Relaxed surfaces of Ru2TiOsAl2 (P-3m1)

Miller indices refer to the conventional cell with roughly a = 4.3 Å, c = 10.4 Å. A slab's termination, or an adsorbate's site, needn't be the most stable one. Unless it was free, the lattice is the bulk crystal's, which may come from another functional.

A (11-20) slab with H added as an adsorbate (Al16HOs8Ru16Ti8), relaxed in RPBE with the first 24 atoms held:
49
Lattice="7.498 0 0 0 10.5398 0 0 0 21.1935" pbc="T T F"
Ru 0 0 6.106
Ti 2.506 0.945 6.099
Os 5.008 1.706 6.138
Al 0.009 2.664 6.108
Al 7.489 7.875 6.108
Os 2.49 8.834 6.138
Ti 4.992 9.595 6.099
Ru 2.498 3.517 6.159
Al 5.007 4.387 6.187
Ru 0 5.27 6.166
Al 2.492 6.153 6.187
Ru 5 7.023 6.159
Ru 3.749 0 8.238
Ti 6.252 0.944 8.241
Ti 1.246 9.596 8.241
Os 1.276 1.75 8.264
Al 3.768 2.653 8.255
Ru 6.269 3.526 8.321
Al 1.25 4.398 8.26
Ru 3.749 5.27 8.312
Al 6.248 6.142 8.26
Ru 1.229 7.014 8.321
Al 3.73 7.886 8.255
Os 6.222 8.79 8.264
Os 5.029 1.761 10.43
Al 0.022 2.657 10.434
Ru 2.527 3.529 10.373
Al 5 4.409 10.43
Ru 0.009 5.267 10.377
Al 2.51 6.144 10.435
Ru 4.984 7.024 10.387
Al 7.472 7.884 10.443
Os 2.47 8.793 10.434
Ru 0.002 0.002 10.465
Ti 2.51 0.948 10.45
Ti 4.988 9.6 10.45
Os 1.267 1.737 12.546
Ru 6.253 3.529 12.533
Al 1.261 4.397 12.506
Ru 3.756 5.258 12.533
Al 6.246 6.171 12.492
Ru 1.266 7.014 12.531
Ru 3.729 0.004 12.575
Ti 6.28 0.96 12.597
Al 3.771 2.658 12.589
Al 3.761 7.88 12.572
Os 6.251 8.82 12.573
Ti 1.269 9.616 12.607
H 6.922 9.843 13.8

A (11-20) slab with H added as an adsorbate (Al16HOs8Ru16Ti8), relaxed in RPBE with the first 24 atoms held:
49
Lattice="7.498 0 0 0 10.5398 0 0 0 21.1935" pbc="T T F"
Ru 0 0 6.106
Ti 2.506 0.945 6.099
Os 5.008 1.706 6.138
Al 0.009 2.664 6.108
Al 7.489 7.875 6.108
Os 2.49 8.834 6.138
Ti 4.992 9.595 6.099
Ru 2.498 3.517 6.159
Al 5.007 4.387 6.187
Ru 0 5.27 6.166
Al 2.492 6.153 6.187
Ru 5 7.023 6.159
Ru 3.749 0 8.238
Ti 6.252 0.944 8.241
Ti 1.246 9.596 8.241
Os 1.276 1.75 8.264
Al 3.768 2.653 8.255
Ru 6.269 3.526 8.321
Al 1.25 4.398 8.26
Ru 3.749 5.27 8.312
Al 6.248 6.142 8.26
Ru 1.229 7.014 8.321
Al 3.73 7.886 8.255
Os 6.222 8.79 8.264
Ti 2.508 0.942 10.448
Os 5.029 1.753 10.431
Al 0.025 2.658 10.437
Ru 2.524 3.524 10.372
Al 4.998 4.404 10.435
Ru 0.004 5.264 10.374
Al 2.502 6.139 10.437
Ru 4.979 7.018 10.375
Al 7.475 7.885 10.425
Os 2.471 8.793 10.434
Ru 0.001 0 10.461
Ti 4.997 9.597 10.472
Os 1.287 1.714 12.545
Ru 6.261 3.546 12.535
Al 1.262 4.392 12.513
Ru 3.747 5.263 12.534
Al 6.227 6.17 12.502
Ru 1.217 7.027 12.517
Ru 3.733 0 12.627
Ti 6.301 1.004 12.576
Al 3.782 2.662 12.589
Al 3.714 7.856 12.568
Os 6.226 8.836 12.612
Ti 1.236 9.597 12.601
H 5.359 9.986 13.658

A (11-20) slab with H added as an adsorbate (Al16HOs8Ru16Ti8), relaxed in RPBE with the first 24 atoms held:
49
Lattice="7.498 0 0 0 10.5398 0 0 0 21.1935" pbc="T T F"
Ru 0 0 6.106
Ti 2.506 0.945 6.099
Os 5.008 1.706 6.138
Al 0.009 2.664 6.108
Al 7.489 7.875 6.108
Os 2.49 8.834 6.138
Ti 4.992 9.595 6.099
Ru 2.498 3.517 6.159
Al 5.007 4.387 6.187
Ru 0 5.27 6.166
Al 2.492 6.153 6.187
Ru 5 7.023 6.159
Ru 3.749 0 8.238
Ti 6.252 0.944 8.241
Ti 1.246 9.596 8.241
Os 1.276 1.75 8.264
Al 3.768 2.653 8.255
Ru 6.269 3.526 8.321
Al 1.25 4.398 8.26
Ru 3.749 5.27 8.312
Al 6.248 6.142 8.26
Ru 1.229 7.014 8.321
Al 3.73 7.886 8.255
Os 6.222 8.79 8.264
Ti 2.512 0.957 10.443
Os 5.033 1.747 10.428
Al 0.022 2.654 10.435
Ru 2.524 3.522 10.37
Al 4.994 4.397 10.433
Ru 7.495 5.267 10.38
Al 2.492 6.144 10.429
Ru 4.976 7.016 10.378
Os 2.474 8.793 10.435
Ti 4.99 9.598 10.434
Al 7.478 7.881 10.466
Ru 0.005 10.539 10.463
Ru 6.246 3.508 12.527
Al 1.242 4.393 12.501
Ru 3.715 5.26 12.517
Al 6.213 6.132 12.496
Ti 6.286 0.935 12.599
Os 1.278 1.725 12.555
Al 3.77 2.649 12.592
Ru 1.252 7.006 12.583
Al 3.743 7.863 12.589
Os 6.227 8.832 12.611
Ti 1.308 9.659 12.578
Ru 3.797 10.52 12.574
H 0.201 8.228 13.545

A (11-20) slab with H added as an adsorbate (Al16HOs8Ru16Ti8), relaxed in RPBE with the first 24 atoms held:
49
Lattice="7.498 0 0 0 10.5398 0 0 0 21.1935" pbc="T T F"
Ru 0 0 6.106
Ti 2.506 0.945 6.099
Os 5.008 1.706 6.138
Al 0.009 2.664 6.108
Al 7.489 7.875 6.108
Os 2.49 8.834 6.138
Ti 4.992 9.595 6.099
Ru 2.498 3.517 6.159
Al 5.007 4.387 6.187
Ru 0 5.27 6.166
Al 2.492 6.153 6.187
Ru 5 7.023 6.159
Ru 3.749 0 8.238
Ti 6.252 0.944 8.241
Ti 1.246 9.596 8.241
Os 1.276 1.75 8.264
Al 3.768 2.653 8.255
Ru 6.269 3.526 8.321
Al 1.25 4.398 8.26
Ru 3.749 5.27 8.312
Al 6.248 6.142 8.26
Ru 1.229 7.014 8.321
Al 3.73 7.886 8.255
Os 6.222 8.79 8.264
Os 5.024 1.749 10.427
Al 0.014 2.652 10.439
Ru 2.515 3.525 10.378
Al 4.994 4.4 10.424
Ru 0.001 5.27 10.382
Ru 4.979 7.017 10.374
Al 7.484 7.886 10.428
Os 2.476 8.789 10.433
Ru 0.003 0 10.454
Ti 2.505 0.942 10.45
Al 2.501 6.14 10.45
Ti 4.999 9.598 10.451
Ru 6.222 3.529 12.527
Al 1.23 4.37 12.498
Al 6.236 6.148 12.505
Os 6.266 8.818 12.546
Ti 6.253 0.937 12.587
Os 1.252 1.707 12.553
Al 3.75 2.654 12.582
Ru 3.739 5.263 12.576
Ru 1.247 7.024 12.574
Al 3.768 7.889 12.575
Ti 1.263 9.602 12.606
Ru 3.749 10.537 12.587
H 2.366 5.964 13.535

A (11-20) slab with O added as an adsorbate (Al16OOs8Ru16Ti8), relaxed in RPBE with the first 24 atoms held:
49
Lattice="7.498 0 0 0 10.5398 0 0 0 21.1935" pbc="T T F"
Ru 0 0 6.106
Ti 2.506 0.945 6.099
Os 5.008 1.706 6.138
Al 0.009 2.664 6.108
Al 7.489 7.875 6.108
Os 2.49 8.834 6.138
Ti 4.992 9.595 6.099
Ru 2.498 3.517 6.159
Al 5.007 4.387 6.187
Ru 0 5.27 6.166
Al 2.492 6.153 6.187
Ru 5 7.023 6.159
Ru 3.749 0 8.238
Ti 6.252 0.944 8.241
Ti 1.246 9.596 8.241
Os 1.276 1.75 8.264
Al 3.768 2.653 8.255
Ru 6.269 3.526 8.321
Al 1.25 4.398 8.26
Ru 3.749 5.27 8.312
Al 6.248 6.142 8.26
Ru 1.229 7.014 8.321
Al 3.73 7.886 8.255
Os 6.222 8.79 8.264
Os 5.026 1.754 10.414
Al 0.03 2.648 10.44
Ru 2.523 3.526 10.378
Al 4.99 4.403 10.436
Ru 7.493 5.27 10.368
Al 2.506 6.139 10.432
Ru 4.982 7.021 10.374
Al 7.489 7.887 10.427
Os 2.47 8.783 10.414
Ti 4.982 9.616 10.445
Ru 7.495 0 10.481
Ti 2.504 0.933 10.471
Os 1.286 1.785 12.537
Ru 6.254 3.508 12.514
Al 1.275 4.385 12.476
Ru 3.751 5.291 12.537
Al 6.23 6.12 12.498
Ru 1.228 7.013 12.532
Os 6.182 8.726 12.5
Al 3.759 2.669 12.553
Al 3.698 7.882 12.574
Ru 3.759 10.533 12.567
Ti 6.233 0.908 12.712
Ti 1.182 9.575 12.689
O 0.274 0.37 13.785

A (11-20) slab with O added as an adsorbate (Al16OOs8Ru16Ti8), relaxed in RPBE with the first 24 atoms held:
49
Lattice="7.498 0 0 0 10.5398 0 0 0 21.1935" pbc="T T F"
Ru 0 0 6.106
Ti 2.506 0.945 6.099
Os 5.008 1.706 6.138
Al 0.009 2.664 6.108
Al 7.489 7.875 6.108
Os 2.49 8.834 6.138
Ti 4.992 9.595 6.099
Ru 2.498 3.517 6.159
Al 5.007 4.387 6.187
Ru 0 5.27 6.166
Al 2.492 6.153 6.187
Ru 5 7.023 6.159
Ru 3.749 0 8.238
Ti 6.252 0.944 8.241
Ti 1.246 9.596 8.241
Os 1.276 1.75 8.264
Al 3.768 2.653 8.255
Ru 6.269 3.526 8.321
Al 1.25 4.398 8.26
Ru 3.749 5.27 8.312
Al 6.248 6.142 8.26
Ru 1.229 7.014 8.321
Al 3.73 7.886 8.255
Os 6.222 8.79 8.264
Os 5.016 1.767 10.405
Al 0.015 2.649 10.443
Ru 2.511 3.513 10.385
Al 4.984 4.411 10.428
Ru 0 5.27 10.378
Al 2.514 6.129 10.428
Ru 4.987 7.027 10.385
Al 7.483 7.891 10.443
Os 2.482 8.773 10.405
Ru 0 0 10.463
Ti 2.501 0.925 10.456
Ti 4.997 9.615 10.456
Os 1.27 1.744 12.533
Ru 6.235 3.541 12.523
Al 1.265 4.359 12.494
Ru 3.749 5.27 12.537
Al 6.233 6.181 12.494
Ru 1.263 6.998 12.523
Os 6.228 8.795 12.533
Ru 3.749 0 12.552
Al 3.742 2.659 12.566
Al 3.756 7.881 12.566
Ti 6.219 0.983 12.665
Ti 1.279 9.557 12.665
O 0 0 13.739

A (01-14) slab with H added as an adsorbate (Al32HOs16Ru32Ti16), relaxed in RPBE with the first 48 atoms held:
97
Lattice="8.658 0 0 0 18.3295 0 0 0 21.2632" pbc="T T F"
Ti 2.164 1.566 6.117
Ti 6.493 1.566 6.117
Al 2.164 4.631 6.132
Al 6.493 4.631 6.132
Ru 0 18.317 6.141
Ru 4.329 18.317 6.141
Os 0 3.102 6.194
Os 4.329 3.102 6.194
Ru 0 6.156 6.184
Ru 4.329 6.156 6.184
Al 2.164 7.722 6.242
Al 6.493 7.722 6.242
Al 2.164 10.726 6.234
Al 6.493 10.726 6.234
Ru 0 12.281 6.184
Ru 4.329 12.281 6.184
Al 2.164 13.698 6.173
Al 6.493 13.698 6.173
Os 0 15.166 6.204
Os 4.329 15.166 6.204
Ti 2.164 16.678 6.168
Ti 6.493 16.678 6.168
Ru 0 9.22 6.255
Ru 4.329 9.22 6.255
Ti 0 4.636 8.237
Ti 4.329 4.636 8.237
Os 2.164 18.323 8.235
Os 6.493 18.323 8.235
Ti 0 1.499 8.286
Ti 4.329 1.499 8.286
Ru 2.164 3.035 8.293
Ru 6.493 3.035 8.293
Os 2.164 6.129 8.345
Os 6.493 6.129 8.345
Al 0 7.694 8.316
Al 4.329 7.694 8.316
Al 0 10.746 8.313
Al 4.329 10.746 8.313
Al 0 13.732 8.337
Al 4.329 13.732 8.337
Ru 2.164 15.304 8.301
Ru 6.493 15.304 8.301
Al 0 16.769 8.266
Al 4.329 16.769 8.266
Ru 2.164 9.209 8.401
Ru 6.493 9.209 8.401
Ru 2.164 12.242 8.366
Ru 6.493 12.242 8.366
Al 2.163 1.509 10.446
Al 6.492 1.509 10.447
Os -0.001 3.072 10.419
Os 4.327 3.073 10.419
Al 2.162 13.8 10.427
Al 6.493 13.799 10.425
Ru 0 15.29 10.4
Ru 4.327 15.291 10.399
Al 2.163 16.789 10.446
Ru 4.328 18.323 10.362
Ru 8.657 18.321 10.363
Ti 2.161 4.569 10.531
Ti 6.493 4.567 10.528
Ru 4.328 6.164 10.467
Ru 8.651 6.167 10.469
Ti 2.171 7.704 10.475
Ti 6.489 7.704 10.474
Os 4.328 9.207 10.534
Os 8.654 9.205 10.538
Al 2.17 10.759 10.501
Al 6.492 10.766 10.495
Ru 0 12.226 10.466
Ru 4.327 12.235 10.457
Al 6.492 16.786 10.453
Al 4.33 1.479 12.521
Al 8.651 1.478 12.521
Al 4.331 16.81 12.53
Al 8.651 16.808 12.532
Ru 2.162 18.314 12.506
Ru 6.491 18.314 12.508
Ru 2.159 3.038 12.578
Ru 6.49 3.052 12.58
Al 4.32 4.573 12.631
Al 8.656 4.573 12.626
Os 2.161 6.099 12.567
Os 6.49 6.102 12.571
Ru 2.162 9.22 12.628
Ru 6.426 9.227 12.623
Ti 4.315 10.857 12.591
Ti 8.644 10.85 12.609
Os 2.167 12.375 12.557
Os 6.496 12.371 12.564
Al 0.002 13.827 12.59
Al 4.323 13.83 12.586
Ru 6.491 15.241 12.581
Ru 2.162 15.261 12.576
Ti 4.316 7.631 12.651
Ti 8.651 7.647 12.652
H 0.795 9.237 13.754

A (01-14) slab with H added as an adsorbate (Al32HOs16Ru32Ti16), relaxed in RPBE with the first 48 atoms held:
97
Lattice="8.658 0 0 0 18.3295 0 0 0 21.2632" pbc="T T F"
Ti 2.164 1.566 6.117
Ti 6.493 1.566 6.117
Al 2.164 4.631 6.132
Al 6.493 4.631 6.132
Ru 0 18.317 6.141
Ru 4.329 18.317 6.141
Os 0 3.102 6.194
Os 4.329 3.102 6.194
Ru 0 6.156 6.184
Ru 4.329 6.156 6.184
Al 2.164 7.722 6.242
Al 6.493 7.722 6.242
Al 2.164 10.726 6.234
Al 6.493 10.726 6.234
Ru 0 12.281 6.184
Ru 4.329 12.281 6.184
Al 2.164 13.698 6.173
Al 6.493 13.698 6.173
Os 0 15.166 6.204
Os 4.329 15.166 6.204
Ti 2.164 16.678 6.168
Ti 6.493 16.678 6.168
Ru 0 9.22 6.255
Ru 4.329 9.22 6.255
Ti 0 4.636 8.237
Ti 4.329 4.636 8.237
Os 2.164 18.323 8.235
Os 6.493 18.323 8.235
Ti 0 1.499 8.286
Ti 4.329 1.499 8.286
Ru 2.164 3.035 8.293
Ru 6.493 3.035 8.293
Os 2.164 6.129 8.345
Os 6.493 6.129 8.345
Al 0 7.694 8.316
Al 4.329 7.694 8.316
Al 0 10.746 8.313
Al 4.329 10.746 8.313
Al 0 13.732 8.337
Al 4.329 13.732 8.337
Ru 2.164 15.304 8.301
Ru 6.493 15.304 8.301
Al 0 16.769 8.266
Al 4.329 16.769 8.266
Ru 2.164 9.209 8.401
Ru 6.493 9.209 8.401
Ru 2.164 12.242 8.366
Ru 6.493 12.242 8.366
Al 2.165 1.511 10.445
Al 6.494 1.504 10.447
Os 4.331 3.073 10.419
Os 8.656 3.073 10.419
Al 2.163 13.799 10.413
Al 6.492 13.804 10.429
Ru 4.331 15.296 10.393
Ru 8.655 15.294 10.395
Al 2.164 16.786 10.449
Al 6.493 16.792 10.445
Ru 0.004 18.322 10.364
Ru 4.325 18.323 10.364
Ti 2.165 4.564 10.528
Ti 6.494 4.569 10.529
Ru 0.001 6.165 10.468
Ru 4.329 6.163 10.467
Ti 2.165 7.7 10.467
Ti 6.494 7.705 10.479
Os 0.001 9.209 10.532
Os 4.327 9.207 10.532
Al 2.165 10.767 10.521
Al 6.493 10.759 10.495
Ru 4.327 12.231 10.467
Ru 8.657 12.231 10.467
Al 4.333 1.478 12.522
Al 8.655 1.479 12.522
Al 0.021 16.806 12.536
Al 4.31 16.808 12.533
Ru 2.164 18.319 12.505
Ru 6.495 18.304 12.508
Ru 2.166 3.048 12.58
Ru 6.493 3.037 12.578
Al 4.334 4.573 12.632
Al 8.655 4.572 12.631
Os 2.166 6.103 12.562
Os 6.495 6.109 12.566
Ti 0.01 7.643 12.649
Ti 4.322 7.63 12.648
Ru 2.162 9.186 12.646
Ru 6.487 9.208 12.627
Ti 4.371 10.848 12.591
Ti 8.615 10.848 12.587
Os 2.162 12.399 12.606
Os 6.487 12.36 12.561
Al 4.349 13.837 12.585
Al 8.636 13.835 12.584
Ru 2.169 15.209 12.564
Ru 6.493 15.272 12.577
H 1.952 10.9 13.578

A (01-14) slab with H added as an adsorbate (Al32HOs16Ru32Ti16), relaxed in RPBE with the first 48 atoms held:
97
Lattice="8.658 0 0 0 18.3295 0 0 0 21.2632" pbc="T T F"
Ti 2.164 1.566 6.117
Ti 6.493 1.566 6.117
Al 2.164 4.631 6.132
Al 6.493 4.631 6.132
Ru 0 18.317 6.141
Ru 4.329 18.317 6.141
Os 0 3.102 6.194
Os 4.329 3.102 6.194
Ru 0 6.156 6.184
Ru 4.329 6.156 6.184
Al 2.164 7.722 6.242
Al 6.493 7.722 6.242
Al 2.164 10.726 6.234
Al 6.493 10.726 6.234
Ru 0 12.281 6.184
Ru 4.329 12.281 6.184
Al 2.164 13.698 6.173
Al 6.493 13.698 6.173
Os 0 15.166 6.204
Os 4.329 15.166 6.204
Ti 2.164 16.678 6.168
Ti 6.493 16.678 6.168
Ru 0 9.22 6.255
Ru 4.329 9.22 6.255
Ti 0 4.636 8.237
Ti 4.329 4.636 8.237
Os 2.164 18.323 8.235
Os 6.493 18.323 8.235
Ti 0 1.499 8.286
Ti 4.329 1.499 8.286
Ru 2.164 3.035 8.293
Ru 6.493 3.035 8.293
Os 2.164 6.129 8.345
Os 6.493 6.129 8.345
Al 0 7.694 8.316
Al 4.329 7.694 8.316
Al 0 10.746 8.313
Al 4.329 10.746 8.313
Al 0 13.732 8.337
Al 4.329 13.732 8.337
Ru 2.164 15.304 8.301
Ru 6.493 15.304 8.301
Al 0 16.769 8.266
Al 4.329 16.769 8.266
Ru 2.164 9.209 8.401
Ru 6.493 9.209 8.401
Ru 2.164 12.242 8.366
Ru 6.493 12.242 8.366
Al 2.164 1.506 10.445
Al 6.493 1.503 10.444
Os 4.33 3.071 10.42
Os 8.657 3.071 10.42
Al 2.164 13.814 10.411
Al 6.493 13.8 10.411
Ru 0 15.292 10.401
Ru 4.329 15.292 10.401
Al 2.164 16.795 10.444
Al 6.493 16.787 10.449
Ru 0.001 18.322 10.364
Ru 4.328 18.322 10.364
Ti 2.164 4.565 10.524
Ti 6.493 4.567 10.528
Ru 0 6.164 10.47
Ru 4.329 6.164 10.47
Ti 2.164 7.708 10.481
Ti 6.493 7.705 10.478
Os 4.33 9.211 10.532
Os 8.657 9.211 10.532
Al 2.164 10.752 10.515
Al 6.493 10.764 10.496
Ru 0.008 12.23 10.472
Ru 4.321 12.23 10.472
Al 0.003 1.475 12.524
Al 4.326 1.475 12.524
Os 6.493 12.381 12.546
Ru 2.164 15.264 12.549
Al 4.332 16.804 12.533
Al 8.654 16.804 12.533
Ru 2.164 18.316 12.512
Ru 6.493 18.31 12.509
Ru 2.164 3.045 12.575
Ru 6.493 3.029 12.575
Al 4.336 4.564 12.63
Al 8.651 4.564 12.63
Os 2.164 6.086 12.569
Os 6.493 6.099 12.572
Ti 0.001 7.631 12.645
Ti 4.328 7.631 12.645
Ru 2.164 9.165 12.62
Ru 6.493 9.214 12.626
Ti 4.344 10.861 12.612
Ti 8.643 10.861 12.612
Os 2.164 12.339 12.632
Al 0.026 13.817 12.597
Al 4.303 13.817 12.597
Ru 6.493 15.223 12.57
H 2.164 12.125 14.274

A (01-14) slab with O added as an adsorbate (Al32OOs16Ru32Ti16), relaxed in RPBE with the first 48 atoms held:
97
Lattice="8.658 0 0 0 18.3295 0 0 0 21.2632" pbc="T T F"
Ti 2.164 1.566 6.117
Ti 6.493 1.566 6.117
Al 2.164 4.631 6.132
Al 6.493 4.631 6.132
Ru 0 18.317 6.141
Ru 4.329 18.317 6.141
Os 0 3.102 6.194
Os 4.329 3.102 6.194
Ru 0 6.156 6.184
Ru 4.329 6.156 6.184
Al 2.164 7.722 6.242
Al 6.493 7.722 6.242
Al 2.164 10.726 6.234
Al 6.493 10.726 6.234
Ru 0 12.281 6.184
Ru 4.329 12.281 6.184
Al 2.164 13.698 6.173
Al 6.493 13.698 6.173
Os 0 15.166 6.204
Os 4.329 15.166 6.204
Ti 2.164 16.678 6.168
Ti 6.493 16.678 6.168
Ru 0 9.22 6.255
Ru 4.329 9.22 6.255
Ti 0 4.636 8.237
Ti 4.329 4.636 8.237
Os 2.164 18.323 8.235
Os 6.493 18.323 8.235
Ti 0 1.499 8.286
Ti 4.329 1.499 8.286
Ru 2.164 3.035 8.293
Ru 6.493 3.035 8.293
Os 2.164 6.129 8.345
Os 6.493 6.129 8.345
Al 0 7.694 8.316
Al 4.329 7.694 8.316
Al 0 10.746 8.313
Al 4.329 10.746 8.313
Al 0 13.732 8.337
Al 4.329 13.732 8.337
Ru 2.164 15.304 8.301
Ru 6.493 15.304 8.301
Al 0 16.769 8.266
Al 4.329 16.769 8.266
Ru 2.164 9.209 8.401
Ru 6.493 9.209 8.401
Ru 2.164 12.242 8.366
Ru 6.493 12.242 8.366
Al 2.165 1.507 10.447
Al 6.493 1.507 10.447
Os 0 3.069 10.42
Os 4.329 3.071 10.416
Ru 0 12.227 10.448
Al 2.161 13.795 10.43
Al 6.497 13.795 10.43
Ru 0 15.293 10.398
Ru 4.329 15.292 10.394
Al 2.165 16.789 10.449
Al 6.493 16.789 10.449
Ru 0 18.32 10.364
Ru 4.329 18.322 10.364
Ti 2.164 4.569 10.531
Ti 6.494 4.569 10.531
Ru 0 6.155 10.453
Ru 4.329 6.165 10.467
Ti 2.162 7.699 10.481
Ti 6.496 7.699 10.481
Os 0 9.211 10.509
Os 4.329 9.205 10.538
Al 2.165 10.761 10.502
Al 6.493 10.761 10.502
Ru 4.329 12.234 10.453
Al 0 1.478 12.524
Al 4.329 1.481 12.521
Al 0 16.805 12.536
Al 4.329 16.809 12.528
Ru 2.164 18.315 12.509
Ru 6.493 18.315 12.509
Ru 2.163 3.044 12.577
Ru 6.495 3.044 12.577
Al 0 4.583 12.622
Al 4.329 4.563 12.623
Os 2.171 6.102 12.568
Os 6.487 6.102 12.568
Ru 2.228 9.221 12.627
Ru 6.43 9.221 12.627
Ti 4.329 10.839 12.592
Os 2.17 12.366 12.555
Os 6.488 12.366 12.555
Al 0 13.817 12.577
Al 4.329 13.834 12.576
Ru 2.165 15.256 12.574
Ru 6.493 15.256 12.574
Ti 0 7.642 12.706
Ti 4.329 7.659 12.656
Ti 0 10.835 12.677
O 0 9.235 13.77

A (01-14) slab with O added as an adsorbate (Al32OOs16Ru32Ti16), relaxed in RPBE with the first 48 atoms held:
97
Lattice="8.658 0 0 0 18.3295 0 0 0 21.2632" pbc="T T F"
Ti 2.164 1.566 6.117
Ti 6.493 1.566 6.117
Al 2.164 4.631 6.132
Al 6.493 4.631 6.132
Ru 0 18.317 6.141
Ru 4.329 18.317 6.141
Os 0 3.102 6.194
Os 4.329 3.102 6.194
Ru 0 6.156 6.184
Ru 4.329 6.156 6.184
Al 2.164 7.722 6.242
Al 6.493 7.722 6.242
Al 2.164 10.726 6.234
Al 6.493 10.726 6.234
Ru 0 12.281 6.184
Ru 4.329 12.281 6.184
Al 2.164 13.698 6.173
Al 6.493 13.698 6.173
Os 0 15.166 6.204
Os 4.329 15.166 6.204
Ti 2.164 16.678 6.168
Ti 6.493 16.678 6.168
Ru 0 9.22 6.255
Ru 4.329 9.22 6.255
Ti 0 4.636 8.237
Ti 4.329 4.636 8.237
Os 2.164 18.323 8.235
Os 6.493 18.323 8.235
Ti 0 1.499 8.286
Ti 4.329 1.499 8.286
Ru 2.164 3.035 8.293
Ru 6.493 3.035 8.293
Os 2.164 6.129 8.345
Os 6.493 6.129 8.345
Al 0 7.694 8.316
Al 4.329 7.694 8.316
Al 0 10.746 8.313
Al 4.329 10.746 8.313
Al 0 13.732 8.337
Al 4.329 13.732 8.337
Ru 2.164 15.304 8.301
Ru 6.493 15.304 8.301
Al 0 16.769 8.266
Al 4.329 16.769 8.266
Ru 2.164 9.209 8.401
Ru 6.493 9.209 8.401
Ru 2.164 12.242 8.366
Ru 6.493 12.242 8.366
Al 2.164 1.508 10.447
Al 6.492 1.508 10.447
Os 4.329 3.071 10.416
Os 8.657 3.07 10.42
Al 2.159 13.797 10.429
Al 6.497 13.792 10.431
Ru -0.001 15.292 10.399
Ru 4.329 15.291 10.395
Al 2.164 16.788 10.448
Ru 4.328 18.322 10.364
Ru 8.657 18.32 10.364
Ti 2.162 4.57 10.531
Ti 6.494 4.569 10.532
Ru 4.327 6.165 10.467
Ru 8.653 6.159 10.457
Ti 2.161 7.699 10.481
Ti 6.496 7.698 10.48
Os 4.328 9.207 10.525
Os 8.656 9.211 10.518
Al 2.167 10.756 10.501
Al 6.494 10.769 10.501
Ru 0.001 12.224 10.453
Ru 4.325 12.234 10.452
Al 6.492 16.788 10.451
Al 4.325 1.481 12.521
Al 8.655 1.478 12.522
Os 2.164 12.368 12.549
Al 4.328 16.808 12.527
Al 8.652 16.805 12.534
Ru 2.162 18.314 12.509
Ru 6.491 18.316 12.509
Ru 2.159 3.046 12.578
Ru 6.491 3.046 12.578
Al 4.327 4.565 12.623
Al 8.65 4.584 12.621
Os 2.164 6.099 12.565
Os 6.485 6.107 12.573
Ru 2.217 9.221 12.625
Ru 6.376 9.221 12.614
Ti 4.312 10.839 12.591
Os 6.486 12.362 12.564
Al 4.325 13.832 12.576
Al 8.652 13.816 12.576
Ru 6.489 15.249 12.576
Ru 2.161 15.257 12.576
Ti 0 7.658 12.715
Ti 4.315 7.657 12.653
Ti 8.655 10.827 12.689
O 0.278 9.238 13.774
